Relaxed structures: Fm-3m Ag(111) on P-3m1 MgBr2(0001)

7 cells of Ag(111) on 4 of MgBr2(0001), with [3-1-2] along [11-20]; the film is strained by +0.1% and +0.1% in the plane and +0.1% along its normal. The learned potential PET-MAD placed the film on the substrate, for up to three pairs of terminations. DFT then relaxed up to 6 Å on each side of the interface, with the rest of the substrate held and the rest of the film rigid, and the same atoms of each slab alone.

The interface (Ag35Br24Mg12), relaxed in r2SCAN+rVV10:
71
Lattice="7.6472 0 0 -3.8236 6.6227 0 0 0 43.2" pbc="T T F"
Br 1.914 1.105 7.607
Br 5.737 1.105 7.607
Br 0.002 4.416 7.607
Br 3.826 4.416 7.607
Mg 0 0.002 9.11
Mg 3.824 0.002 9.11
Mg -1.912 3.314 9.11
Mg 1.912 3.314 9.11
Br 0.003 2.209 10.605
Br 3.826 2.209 10.605
Br -1.909 5.52 10.605
Br 1.914 5.52 10.605
Br 1.912 1.104 13.865
Br 5.735 1.104 13.865
Br 0 4.415 13.865
Br 3.824 4.415 13.865
Mg 0 0 15.362
Mg 3.824 0 15.362
Mg -1.912 3.311 15.362
Mg 1.912 3.311 15.362
Br 0 2.208 16.86
Br 3.824 2.208 16.86
Br -1.912 5.519 16.86
Br 1.912 5.519 16.86
Br 1.913 1.104 20.029
Br 5.739 1.1 20.029
Br -0.003 4.413 20.028
Br 3.824 4.412 20.027
Mg 1.91 3.311 21.523
Mg 5.735 3.308 21.524
Mg -3.821 6.619 21.524
Mg 0.001 6.62 21.523
Br 0 2.205 23.023
Br 3.823 2.206 23.022
Br -1.912 5.516 23.023
Br 1.912 5.516 23.023
Ag 6.549 0.814 26.281
Ag 1.634 1.758 26.281
Ag 4.367 2.706 26.27
Ag -0.55 3.653 26.28
Ag 2.18 4.595 26.273
Ag -2.738 5.545 26.271
Ag -0.004 6.49 26.284
Ag 2.179 0.18 28.616
Ag 4.91 1.128 28.616
Ag -0.006 2.072 28.619
Ag 2.725 3.02 28.613
Ag -2.192 3.964 28.612
Ag 0.541 4.91 28.616
Ag 3.273 5.857 28.613
Ag 0.538 0.481 30.951
Ag 3.269 1.427 30.951
Ag 6.001 2.373 30.951
Ag 1.085 3.319 30.951
Ag 3.816 4.265 30.951
Ag -1.1 5.211 30.951
Ag 1.631 6.157 30.951
Ag 6.551 0.795 33.3
Ag 1.635 1.741 33.3
Ag 4.366 2.687 33.3
Ag -0.55 3.633 33.3
Ag 2.181 4.58 33.3
Ag -2.735 5.526 33.3
Ag -0.004 6.472 33.3
Ag 2.179 0.166 35.659
Ag 4.91 1.112 35.659
Ag -0.006 2.058 35.659
Ag 2.725 3.004 35.659
Ag -2.191 3.95 35.659
Ag 0.54 4.896 35.659
Ag 3.271 5.842 35.659

The strained slab of Fm-3m Ag(111) alone (Ag35), relaxed in r2SCAN+rVV10:
35
Lattice="7.6472 0 0 -3.8236 6.6227 0 0 0 23.04" pbc="T T F"
Ag 6.551 0.81 6.816
Ag 1.632 1.757 6.814
Ag 4.363 2.704 6.811
Ag -0.553 3.65 6.818
Ag 2.179 4.597 6.817
Ag -2.735 5.541 6.813
Ag -0.005 6.489 6.815
Ag 2.179 0.179 9.176
Ag 4.912 1.128 9.175
Ag -0.003 2.076 9.177
Ag 2.726 3.019 9.174
Ag -2.191 3.965 9.175
Ag 0.542 4.914 9.176
Ag 3.274 5.857 9.176
Ag 0.541 0.498 11.521
Ag 3.272 1.444 11.521
Ag 6.003 2.39 11.521
Ag 1.088 3.336 11.521
Ag 3.819 4.282 11.521
Ag -1.097 5.228 11.521
Ag 1.634 6.174 11.521
Ag 6.554 0.812 13.87
Ag 1.638 1.758 13.87
Ag 4.369 2.705 13.87
Ag -0.547 3.651 13.87
Ag 2.184 4.597 13.87
Ag -2.732 5.543 13.87
Ag -0.001 6.489 13.87
Ag 2.182 0.183 16.229
Ag 4.913 1.129 16.229
Ag -0.003 2.075 16.229
Ag 2.728 3.021 16.229
Ag -2.188 3.967 16.229
Ag 0.543 4.913 16.229
Ag 3.274 5.86 16.229
